Relaxed point defects in Sn5W8O22 (P63/m)

Each is one defect in a periodic cell, named by the atoms that it adds and removes. Nearby atoms may have rearranged, and its site needn't be the most stable one. Unless it was free, the lattice is the bulk crystal's, which may come from another functional.

Ta in place of one W atom (O132Sn30TaW47, charge -1), loosely relaxed in r2SCAN:
210
Lattice="11.6026 6.6988 0 0 13.3976 0 0 0 18.6323" pbc="T T T"
O 0.57 2.771 0.063
O 5.984 4.821 0.055
O 1.184 5.806 0.062
O 8.918 5.806 0.054
O 4.437 9.471 0.055
O 2.117 11.519 0.057
O 9.851 11.52 0.065
O 5.05 12.504 0.056
O 8.304 16.169 0.056
W 1.075 1.11 1.117
W 4.293 5.212 1.114
W 2.369 7.075 1.115
W 10.102 7.074 1.115
W 4.945 7.811 1.113
W 0.424 11.909 1.113
W 8.159 11.912 1.117
W 6.233 13.775 1.114
W 8.809 14.509 1.116
Sn 0.002 4.466 1.284
Sn 7.735 4.466 1.278
Sn 3.869 11.164 1.281
O 2.267 2.303 2.322
O 4.727 3.583 2.32
O 2.747 5.513 2.285
O 5.459 6.321 2.282
O 0.741 7.511 2.321
O 8.475 7.512 2.322
O 3.403 8.268 2.282
O 11.135 8.263 2.285
O 6.136 9.003 2.319
O 0.859 10.28 2.318
O 8.595 10.284 2.321
O 6.609 12.212 2.284
O 1.589 13.016 2.285
O 9.322 13.021 2.288
O 4.606 14.211 2.32
O 7.266 14.967 2.282
O 10.002 15.7 2.322
O 10.478 18.906 2.282
W 3.867 2.233 3.173
W 0 8.931 3.173
W 7.735 8.932 3.173
O 3.343 3.584 4.657
Sn 2.21 5.393 4.668
Sn 5.832 5.923 4.667
O 3.868 6.7 4.657
O 6.827 7.808 4.658
O 1.431 8.707 4.658
O 9.166 8.713 4.658
Sn 3.563 8.787 4.667
Sn 11.299 8.784 4.668
O 7.214 10.284 4.658
Sn 6.075 12.09 4.668
Sn 1.963 12.617 4.668
Sn 9.695 12.617 4.669
O 0 13.394 4.657
O 7.732 13.397 4.658
O 2.957 14.504 4.658
O 10.696 14.5 4.657
O 5.295 15.409 4.658
Sn 7.426 15.485 4.667
O 11.083 16.978 4.658
Sn 9.947 18.784 4.667
W 3.863 2.236 6.148
W 0 8.926 6.147
W 7.74 8.936 6.148
O 2.264 2.308 6.996
O 4.732 3.584 6.991
O 2.756 5.516 7.025
O 5.465 6.331 7.026
O 0.739 7.506 6.996
O 8.474 7.509 6.991
O 3.405 8.271 7.03
O 11.133 8.256 7.026
O 6.139 9.014 6.994
O 0.867 10.273 6.995
O 8.601 10.285 6.997
O 6.606 12.212 7.03
O 1.591 13.014 7.029
O 9.316 13.027 7.024
O 4.597 14.209 6.993
O 7.256 14.967 7.028
O 10 15.703 6.99
O 10.483 18.898 7.028
Sn 0.002 4.466 8.043
Sn 7.736 4.466 8.025
Sn 3.868 11.165 8.035
W 1.07 1.106 8.202
W 4.303 5.218 8.199
W 2.376 7.073 8.202
W 10.104 7.064 8.2
W 4.951 7.821 8.201
W 0.43 11.899 8.201
W 8.158 11.919 8.202
W 6.223 13.775 8.201
W 8.8 14.514 8.199
O 9.849 11.53 9.249
O 0.562 2.765 9.25
O 5.994 4.829 9.252
O 1.194 5.803 9.25
O 8.92 5.794 9.254
O 4.437 9.475 9.261
O 2.119 11.518 9.26
O 5.048 12.503 9.261
O 8.294 16.174 9.253
O 3.314 3.928 9.356
O 6.557 7.602 9.368
O 1.755 8.571 9.37
O 9.48 8.565 9.358
O 7.17 10.631 9.369
O 2.678 14.292 9.369
O 10.413 14.303 9.356
O 5.609 15.275 9.368
O 11.04 17.317 9.368
W 2.791 5.571 10.437
W 5.374 6.332 10.421
W 3.446 8.182 10.426
W 11.166 8.196 10.436
W 6.663 12.292 10.426
W 1.495 13.022 10.425
W 9.252 13.028 10.437
W 7.302 14.885 10.42
W 10.533 18.977 10.422
Sn 3.846 2.247 10.602
Sn -0.001 8.907 10.602
Sn 7.757 8.946 10.602
O 1.117 1.184 11.597
O 1.674 4.37 11.593
O 4.352 5.13 11.592
O 6.999 5.89 11.633
O 2.286 7.073 11.598
O 10.005 7.065 11.594
O 4.996 7.888 11.597
O 3.012 9.812 11.636
O 10.686 9.763 11.593
O 5.47 11.099 11.636
O 0.467 11.827 11.597
O 8.204 11.838 11.597
O 3.123 12.583 11.637
O 10.849 12.661 11.594
O 6.144 13.779 11.598
O 8.853 14.6 11.592
O 6.872 16.514 11.631
O 9.337 17.789 11.633
Ta 0.002 4.466 12.46
W 7.735 4.466 12.483
W 3.868 11.165 12.486
Sn 4.162 4.611 13.944
Sn 9.645 7.487 13.944
Sn 9.4 14.697 13.945
O 0.001 0.004 13.973
Sn 1.657 1.326 13.973
O 0.513 3.095 14.014
O 6.305 4.685 13.969
O 0.933 5.596 14.014
O 8.642 5.594 13.97
O 3.869 6.699 13.972
Sn 1.895 7.467 13.973
Sn 5.525 8.005 13.963
O 4.395 9.817 13.975
Sn 0.305 11.315 13.964
Sn 8.058 11.307 13.973
O 2.439 11.382 13.975
O 10.16 11.407 14.016
O 4.773 12.295 13.975
O 7.738 13.399 13.973
Sn 5.776 14.177 13.964
O 8.259 16.513 13.97
W -0.001 4.467 15.453
W 7.735 4.465 15.452
W 3.868 11.165 15.459
O 1.598 4.395 16.335
O 6.989 5.881 16.309
O 3.012 9.813 16.315
O 10.744 9.818 16.337
O 5.468 11.099 16.315
O 3.125 12.582 16.315
O 10.866 12.584 16.338
O 6.883 16.509 16.311
O 9.335 17.801 16.309
O 1.127 1.188 16.358
O 4.331 5.128 16.354
O 2.277 7.08 16.356
O 10.014 7.082 16.354
O 4.991 7.886 16.352
O 0.467 11.831 16.353
O 8.202 11.827 16.359
O 6.147 13.776 16.352
O 8.863 14.583 16.356
Sn 3.864 2.236 17.353
Sn 7.738 8.934 17.353
Sn 11.601 15.626 17.353
W 2.788 5.585 17.518
W 5.366 6.321 17.517
W 3.444 8.186 17.52
W 11.178 8.191 17.52
W 6.661 12.288 17.522
W 1.5 13.021 17.521
W 9.24 13.019 17.52
W 7.313 14.883 17.519
W 10.527 18.988 17.517
O 3.299 3.927 18.583
O 6.552 7.591 18.578
O 1.752 8.577 18.58
O 9.486 8.577 18.583
O 7.166 10.627 18.583
O 2.684 14.29 18.583
O 10.42 14.292 18.585
O 5.619 15.276 18.577
O 11.033 17.325 18.578

Ta in place of one W atom (O132Sn30TaW47, charge +1), loosely relaxed in r2SCAN:
210
Lattice="11.6026 6.6988 0 0 13.3976 0 0 0 18.6323" pbc="T T T"
O 5.986 4.821 0.047
O 8.926 5.811 0.047
O 4.443 9.467 0.049
O 5.061 12.507 0.048
O 0.576 2.77 0.06
O 1.193 5.81 0.054
O 2.119 11.523 0.052
O 9.855 11.519 0.06
O 8.316 16.163 0.051
W 1.081 1.114 1.118
W 4.3 5.21 1.115
W 2.37 7.075 1.114
W 10.106 7.075 1.115
W 4.951 7.812 1.112
W 0.429 11.911 1.112
W 8.166 11.906 1.116
W 6.239 13.773 1.113
W 8.819 14.508 1.12
Sn 0.008 4.468 1.28
Sn 3.875 11.165 1.273
Sn 7.743 17.864 1.27
O 2.271 2.302 2.322
O 4.731 3.584 2.321
O 2.751 5.513 2.282
O 5.465 6.32 2.282
O 0.747 7.513 2.318
O 8.48 7.514 2.32
O 3.408 8.268 2.282
O 11.141 8.266 2.287
O 6.139 9.003 2.317
O 0.862 10.283 2.318
O 8.599 10.283 2.323
O 6.615 12.209 2.281
O 1.594 13.016 2.286
O 9.329 13.015 2.289
O 4.613 14.213 2.318
O 7.273 14.965 2.284
O 10.007 15.699 2.322
O 10.481 18.907 2.279
W 0.006 8.932 3.17
W 7.737 8.932 3.171
W 3.873 15.631 3.171
O 3.355 3.581 4.66
Sn 2.214 5.385 4.67
Sn 5.832 5.931 4.67
O 3.873 6.696 4.659
O 6.814 7.812 4.66
O 1.431 8.695 4.658
O 9.163 8.698 4.659
Sn 3.553 8.778 4.658
Sn 11.287 8.775 4.658
O 7.224 10.282 4.661
Sn 6.078 12.083 4.664
Sn 1.963 12.626 4.668
Sn 9.695 12.626 4.674
O 0.002 13.39 4.658
O 7.735 13.394 4.659
O 2.951 14.506 4.661
O 10.69 14.502 4.659
O 5.295 15.396 4.66
Sn 7.418 15.477 4.663
O 11.093 16.975 4.659
Sn 9.948 18.777 4.663
W 3.863 2.233 6.151
W 0.001 8.926 6.15
W 7.737 8.934 6.151
O 2.262 2.302 6.998
O 4.723 3.584 7
O 2.752 5.516 7.031
O 5.467 6.321 7.04
O 0.747 7.508 6.998
O 8.477 7.509 6.992
O 3.41 8.274 7.038
O 11.136 8.259 7.029
O 6.138 9.003 7.004
O 0.861 10.276 6.999
O 8.595 10.284 7.003
O 6.604 12.21 7.036
O 1.593 13.01 7.034
O 9.318 13.018 7.031
O 4.603 14.209 7
O 7.262 14.969 7.038
O 10.003 15.694 6.998
O 10.48 18.898 7.031
Sn 7.731 4.465 8.044
Sn 3.867 11.167 8.049
Sn 11.601 11.169 8.059
W 1.071 1.108 8.202
W 4.298 5.214 8.205
W 2.375 7.074 8.205
W 10.102 7.063 8.199
W 4.947 7.816 8.21
W 0.427 11.902 8.205
W 8.157 11.915 8.208
W 6.227 13.772 8.208
W 8.803 14.511 8.204
O 0.563 2.76 9.256
O 5.984 4.825 9.271
O 1.195 5.814 9.262
O 8.922 5.8 9.264
O 4.44 9.468 9.273
O 2.114 11.519 9.269
O 9.844 11.526 9.262
O 5.052 12.506 9.273
O 8.297 16.166 9.266
O 3.308 3.932 9.371
O 6.553 7.591 9.38
O 1.759 8.57 9.378
O 9.482 8.562 9.362
O 7.171 10.633 9.38
O 2.677 14.289 9.374
O 10.41 14.295 9.366
O 5.616 15.273 9.379
O 11.038 17.32 9.374
W 2.788 5.567 10.45
W 5.374 6.33 10.435
W 3.447 8.187 10.441
W 11.162 8.197 10.442
W 6.66 12.286 10.442
W 1.497 13.022 10.434
W 7.302 14.884 10.431
W 10.531 18.973 10.428
W 9.256 13.027 10.451
Sn 3.849 2.234 10.6
Sn 0.003 8.91 10.602
Sn 7.756 8.941 10.605
O 1.117 1.186 11.609
O 1.669 4.361 11.593
O 4.338 5.125 11.613
O 6.997 5.889 11.646
O 2.279 7.08 11.614
O 10.003 7.07 11.604
O 4.993 7.884 11.615
O 3.009 9.812 11.649
O 10.672 9.767 11.595
O 5.471 11.098 11.647
O 0.465 11.829 11.607
O 8.2 11.827 11.611
O 3.125 12.589 11.644
O 10.853 12.662 11.605
O 6.147 13.778 11.613
O 8.859 14.593 11.611
O 6.871 16.511 11.642
O 9.338 17.781 11.631
W 3.867 11.169 12.489
Ta 11.6 11.156 12.452
W 7.741 17.86 12.479
Sn 9.649 7.468 13.938
Sn 9.398 14.706 13.944
O 0.006 0.012 13.976
Sn 1.62 1.346 13.981
O 0.449 3.079 14.015
Sn 4.191 4.632 13.956
O 6.307 4.676 13.975
O 0.994 5.547 14.02
O 8.65 5.598 13.969
O 3.86 6.714 13.977
Sn 1.897 7.415 13.978
Sn 5.527 8.025 13.972
O 4.394 9.821 13.98
Sn 0.32 11.311 13.976
Sn 8.109 11.338 14
O 2.446 11.396 13.981
O 10.18 11.478 14.019
O 4.783 12.299 13.978
O 7.743 13.391 13.978
Sn 5.778 14.171 13.969
O 8.274 16.52 13.972
W 0.011 4.465 15.478
W 3.873 11.169 15.467
W 7.745 17.861 15.464
O 1.134 1.194 16.348
O 1.605 4.367 16.344
O 4.332 5.129 16.338
O 6.998 5.884 16.306
O 2.279 7.08 16.341
O 10.018 7.09 16.343
O 4.994 7.884 16.342
O 3.011 9.817 16.312
O 10.733 9.828 16.341
O 5.478 11.094 16.309
O 0.474 11.839 16.344
O 8.212 11.823 16.344
O 3.137 12.591 16.317
O 10.893 12.59 16.344
O 6.161 13.775 16.343
O 8.877 14.578 16.348
O 6.89 16.509 16.31
O 9.345 17.798 16.309
Sn 0.003 8.932 17.357
Sn 7.744 8.932 17.354
Sn 3.874 15.629 17.356
W 2.795 5.58 17.514
W 5.374 6.322 17.514
W 3.446 8.189 17.513
W 11.181 8.194 17.517
W 6.666 12.283 17.514
W 1.508 13.026 17.52
W 9.253 13.021 17.518
W 7.321 14.884 17.517
W 10.534 18.991 17.513
O 3.306 3.931 18.578
O 6.554 7.588 18.573
O 1.76 8.575 18.576
O 9.494 8.577 18.581
O 7.174 10.628 18.577
O 2.688 14.292 18.581
O 10.424 14.287 18.586
O 5.632 15.274 18.574
O 11.037 17.332 18.573

Ta in place of one W atom (O132Sn30TaW47, charge +3), loosely relaxed in r2SCAN:
210
Lattice="11.6026 6.6988 0 0 13.3976 0 0 0 18.6323" pbc="T T T"
O 0.544 2.764 0.045
O 5.98 4.833 0.038
O 1.184 5.82 0.039
O 4.442 9.48 0.049
O 2.108 11.53 0.049
O 8.911 5.797 0.061
O 9.84 11.519 0.068
O 5.048 12.516 0.072
O 8.299 16.169 0.079
W 1.054 1.116 1.084
W 4.293 5.229 1.087
W 2.37 7.085 1.1
W 10.081 7.058 1.114
W 4.942 7.817 1.107
W 0.419 11.906 1.106
W 8.154 11.91 1.128
W 6.235 13.774 1.13
W 8.811 14.509 1.128
Sn 0.001 4.495 1.269
Sn 7.709 4.464 1.292
Sn 3.87 11.161 1.282
O 2.232 2.36 2.261
O 4.745 3.579 2.259
O 2.746 5.515 2.266
O 5.456 6.323 2.272
O 0.744 7.514 2.313
O 8.465 7.5 2.317
O 3.399 8.274 2.276
O 11.122 8.268 2.286
O 6.126 9.003 2.332
O 0.864 10.292 2.32
O 8.59 10.278 2.338
O 6.608 12.211 2.302
O 1.586 13.036 2.28
O 9.331 13.012 2.299
O 4.588 14.217 2.324
O 7.277 14.958 2.318
O 10.001 15.703 2.332
O 10.48 18.905 2.287
W 3.817 2.27 3.082
W 0.009 8.933 3.168
W 7.725 8.92 3.175
Sn 11.281 8.782 4.498
Sn 1.971 12.615 4.536
O 3.417 3.581 4.592
Sn 2.229 5.395 4.622
Sn 5.839 5.909 4.621
O 3.876 6.696 4.643
Sn 3.567 8.783 4.638
Sn 9.764 12.575 4.616
O 0.019 13.402 4.636
O 3.037 14.514 4.618
O 5.434 15.443 4.627
Sn 7.648 15.437 4.601
Sn 9.946 18.787 4.635
O 6.846 7.784 4.664
O 1.427 8.701 4.657
O 9.181 8.67 4.657
O 7.242 10.249 4.69
Sn 6.125 12.063 4.664
O 7.808 13.352 4.668
O 10.688 14.499 4.653
O 11.083 16.972 4.661
W 4.139 15.597 5.966
W -0.001 8.925 6.142
W 7.77 8.884 6.158
O 2.312 2.341 6.836
O 4.748 3.548 6.981
O 2.734 5.485 7.022
O 5.451 6.279 7.023
O 8.512 7.448 7.019
O 0.738 7.492 6.987
O 3.406 8.244 7.024
O 6.166 8.951 7.001
O 8.615 10.232 7.032
O 0.846 10.283 7.005
O 1.597 13.075 7.023
O 4.639 14.178 6.951
O 7.29 14.926 7.032
O 10.004 15.67 7
O 10.493 18.921 6.994
O 6.63 12.175 7.051
O 9.366 12.963 7.073
O 11.199 8.244 7.16
W 1.312 1.325 7.924
Sn 3.911 11.118 8.016
Sn 11.528 11.28 7.98
Sn 7.7 17.8 8.016
W 4.277 5.186 8.191
W 10.087 6.973 8.234
W 2.366 7.062 8.188
W 4.945 7.77 8.184
W 0.424 11.909 8.202
W 8.161 11.875 8.224
W 6.253 13.744 8.215
W 8.819 14.476 8.208
O 0.544 2.632 9.232
O 1.167 5.791 9.248
O 8.896 5.771 9.237
O 2.128 11.553 9.214
O 5.966 4.778 9.25
O 6.554 7.54 9.348
O 4.454 9.436 9.253
O 9.864 11.49 9.308
O 5.047 12.491 9.258
O 2.558 14.316 9.318
O 8.308 16.145 9.259
O 11.029 17.352 9.339
O 3.274 3.892 9.353
O 9.545 8.541 9.368
O 1.76 8.565 9.355
O 7.154 10.607 9.387
O 10.423 14.268 9.38
O 5.613 15.257 9.355
W 2.781 5.57 10.41
W 5.357 6.278 10.421
W 3.447 8.155 10.416
W 6.65 12.279 10.446
W 1.437 12.955 10.436
W 9.223 13.019 10.449
W 7.31 14.875 10.431
W 10.507 19.003 10.439
Sn 0.004 8.929 10.58
Sn 7.618 8.895 10.593
Sn 3.887 15.639 10.606
Ta 11.023 8.575 10.704
O 1.089 1.194 11.439
O 1.565 4.389 11.643
O 4.317 5.088 11.576
O 6.979 5.867 11.633
O 2.281 7.057 11.584
O 10.012 7.093 11.585
O 5.01 7.859 11.57
O 3.007 9.768 11.637
O 5.44 11.096 11.635
O 0.453 11.782 11.591
O 8.192 11.832 11.615
O 3.031 12.512 11.586
O 6.128 13.776 11.596
O 8.849 14.583 11.601
O 6.869 16.499 11.634
O 9.324 17.79 11.627
O 10.877 12.651 11.673
O 10.596 9.957 11.858
W 3.84 11.131 12.491
W 7.73 17.849 12.491
W 0.089 4.68 12.64
O 0.517 3.191 14.024
Sn 4.178 4.629 14.006
O 6.3 4.687 13.98
O 8.644 5.576 13.979
O 0.927 5.702 14
O 3.907 6.729 13.969
O 11.594 6.722 13.981
Sn 2.009 7.611 14.028
Sn 5.568 8.024 13.997
O 4.378 9.809 13.97
Sn 0.285 11.318 14.019
Sn 8.043 11.325 14.014
O 2.424 11.373 13.972
O 4.745 12.295 13.954
O 7.724 13.405 13.99
Sn 5.767 14.179 13.985
Sn 9.386 14.712 14.017
O 8.236 16.507 13.985
Sn 1.636 1.333 14.122
Sn 9.602 7.458 14.071
O 10.187 11.5 14.072
W 7.722 4.458 15.471
W 3.864 11.184 15.459
W 11.549 11.155 15.547
O 1.093 1.196 16.339
O 1.588 4.399 16.313
O 4.333 5.147 16.335
O 6.993 5.896 16.303
O 2.287 7.101 16.326
O 9.992 7.066 16.348
O 4.999 7.905 16.342
O 3.008 9.828 16.309
O 5.464 11.12 16.307
O 0.455 11.831 16.346
O 3.108 12.603 16.302
O 6.862 16.515 16.336
O 9.326 17.785 16.322
O 10.674 9.826 16.37
O 8.199 11.84 16.368
O 10.887 12.611 16.39
O 6.137 13.788 16.369
O 8.854 14.592 16.369
Sn 3.886 2.243 17.352
Sn 7.71 8.953 17.356
Sn 11.595 15.615 17.352
W 2.792 5.603 17.506
W 5.37 6.338 17.509
W 3.447 8.203 17.516
W 11.142 8.176 17.535
W 6.654 12.298 17.535
W 1.489 13.02 17.517
W 9.225 13.032 17.546
W 7.306 14.89 17.541
W 10.514 18.97 17.524
O 3.293 3.944 18.558
O 6.551 7.599 18.576
O 1.756 8.587 18.569
O 9.471 8.563 18.586
O 7.155 10.634 18.594
O 2.662 14.296 18.566
O 10.415 14.292 18.6
O 5.616 15.28 18.603
O 11.031 17.325 18.581

Ta in place of one W atom (O132Sn30TaW47, atomic moments summing to 0.9 μB), loosely relaxed in r2SCAN:
210
Lattice="11.6026 6.6988 0 0 13.3976 0 0 0 18.6323" pbc="T T T"
O 0.572 2.766 0.05
O 5.988 4.819 0.052
O 1.19 5.803 0.05
O 8.921 5.801 0.054
O 4.443 9.467 0.051
O 2.118 11.516 0.054
O 9.853 11.519 0.059
O 5.055 12.501 0.052
O 8.305 16.166 0.055
W 1.079 1.108 1.111
W 4.298 5.207 1.11
W 2.37 7.072 1.111
W 10.106 7.071 1.114
W 4.949 7.808 1.112
W 0.428 11.906 1.113
W 8.163 11.906 1.116
W 6.234 13.771 1.114
W 8.812 14.509 1.118
Sn 0.007 4.459 1.279
Sn 3.871 11.162 1.278
Sn 7.739 17.861 1.281
O 2.271 2.3 2.314
O 4.731 3.581 2.313
O 2.749 5.509 2.278
O 5.461 6.317 2.28
O 0.746 7.511 2.318
O 8.481 7.51 2.32
O 3.405 8.264 2.278
O 11.14 8.264 2.276
O 6.139 8.998 2.316
O 0.861 10.28 2.318
O 8.597 10.281 2.318
O 6.612 12.208 2.282
O 1.594 13.016 2.28
O 9.325 13.018 2.285
O 4.61 14.207 2.319
O 7.267 14.964 2.282
O 10.004 15.698 2.322
O 10.482 18.906 2.283
W 0.003 8.927 3.172
W 7.739 8.929 3.17
W 3.87 15.629 3.168
O 3.35 3.583 4.651
Sn 2.212 5.389 4.654
Sn 5.832 5.919 4.658
O 3.869 6.698 4.655
O 6.831 7.804 4.654
O 1.431 8.707 4.658
O 9.167 8.715 4.653
Sn 3.563 8.785 4.657
Sn 11.301 8.788 4.675
O 7.213 10.281 4.656
Sn 6.078 12.09 4.66
Sn 1.966 12.618 4.664
Sn 9.699 12.617 4.661
O 0.004 13.396 4.653
O 7.735 13.396 4.657
O 2.962 14.502 4.653
O 10.697 14.502 4.655
O 5.297 15.406 4.656
Sn 7.43 15.484 4.658
O 11.087 16.981 4.658
Sn 9.954 18.787 4.666
W 3.867 2.232 6.141
W 0.003 8.933 6.146
W 7.739 8.934 6.14
O 2.259 2.303 6.975
O 4.721 3.583 6.997
O 2.743 5.51 7.033
O 5.457 6.316 7.028
O 0.744 7.512 6.997
O 8.491 7.511 6.976
O 3.403 8.267 7.031
O 11.14 8.273 7.002
O 6.139 8.992 6.995
O 0.858 10.279 7.002
O 8.594 10.285 6.997
O 6.612 12.209 7.033
O 1.594 13.01 7.03
O 9.322 13.023 7.028
O 4.606 14.21 6.997
O 7.265 14.966 7.031
O 10 15.699 6.99
O 10.478 18.907 7.036
Sn 0.017 4.467 8.019
Sn 7.757 4.485 8.048
Sn 3.865 11.166 8.042
W 1.059 1.109 8.181
W 4.294 5.21 8.201
W 2.369 7.074 8.202
W 10.112 7.078 8.191
W 4.943 7.806 8.197
W 0.426 11.912 8.212
W 8.164 11.913 8.203
W 6.235 13.772 8.201
W 8.808 14.513 8.197
O 0.585 2.803 9.238
O 5.985 4.819 9.259
O 1.187 5.812 9.264
O 8.937 5.813 9.273
O 4.444 9.466 9.261
O 2.112 11.519 9.273
O 9.858 11.529 9.259
O 5.052 12.505 9.264
O 8.302 16.171 9.259
O 3.3 3.93 9.37
O 6.553 7.58 9.359
O 1.76 8.578 9.37
O 9.467 8.559 9.359
O 7.168 10.63 9.367
O 2.654 14.296 9.373
O 10.418 14.299 9.363
O 5.616 15.271 9.367
O 11.029 17.325 9.376
W 2.797 5.589 10.426
W 5.369 6.317 10.426
W 3.448 8.183 10.427
W 6.665 12.288 10.427
W 1.493 13.008 10.444
W 9.234 13.034 10.42
W 7.308 14.886 10.424
W 10.546 18.979 10.449
Ta 11.136 8.349 10.536
Sn 0.003 8.936 10.592
Sn 7.709 8.92 10.584
Sn 3.856 15.621 10.586
O 1.155 1.188 11.614
O 1.596 4.415 11.646
O 4.337 5.129 11.598
O 6.997 5.88 11.634
O 2.288 7.079 11.602
O 9.978 7.077 11.614
O 5.002 7.883 11.595
O 3.016 9.806 11.636
O 5.473 11.097 11.633
O 0.468 11.806 11.623
O 8.21 11.841 11.597
O 3.117 12.572 11.649
O 10.875 12.638 11.641
O 6.148 13.777 11.598
O 8.857 14.593 11.595
O 6.871 16.509 11.631
O 9.342 17.778 11.649
O 10.688 9.897 11.722
W 0.023 4.559 12.529
W 3.875 11.156 12.489
W 7.737 17.855 12.483
Sn 1.633 1.319 13.933
Sn 9.633 7.452 13.929
O 0.523 3.137 13.982
Sn 4.179 4.614 13.972
O 6.306 4.684 13.973
O 0.92 5.625 13.989
O 8.646 5.579 13.974
O 3.886 6.703 13.974
Sn 1.941 7.512 13.992
Sn 5.543 8.009 13.972
O 4.399 9.807 13.974
Sn 0.311 11.3 13.972
Sn 8.05 11.316 13.976
O 2.445 11.374 13.979
O 10.184 11.444 14.006
O 4.781 12.286 13.975
O 0.001 13.395 13.982
O 7.736 13.399 13.975
Sn 5.774 14.174 13.972
Sn 9.393 14.708 13.975
O 8.248 16.505 13.976
W 3.873 11.163 15.462
W 11.598 11.159 15.485
W 7.736 17.856 15.462
O 1.127 1.183 16.348
O 1.606 4.391 16.311
O 4.339 5.129 16.347
O 6.997 5.882 16.309
O 2.287 7.077 16.344
O 4.999 7.884 16.347
O 3.014 9.81 16.312
O 10.734 9.814 16.324
O 5.475 11.092 16.312
O 3.132 12.582 16.312
O 10.881 12.586 16.341
O 6.15 13.773 16.349
O 6.873 16.509 16.316
O 9.335 17.787 16.315
O 10.012 7.073 16.352
O 0.47 11.823 16.353
O 8.209 11.83 16.353
O 8.863 14.583 16.352
Sn 3.868 15.625 17.35
Sn 0.001 8.931 17.355
Sn 7.74 8.93 17.353
W 2.798 5.585 17.516
W 5.374 6.321 17.517
W 3.449 8.186 17.518
W 11.179 8.177 17.518
W 6.664 12.282 17.519
W 1.503 13.018 17.517
W 9.24 13.022 17.525
W 7.311 14.884 17.52
W 10.529 18.981 17.519
O 3.303 3.926 18.574
O 6.556 7.588 18.577
O 1.758 8.573 18.574
O 9.491 8.572 18.579
O 7.171 10.624 18.579
O 2.688 14.287 18.576
O 10.42 14.291 18.584
O 5.621 15.271 18.576
O 11.035 17.321 18.58
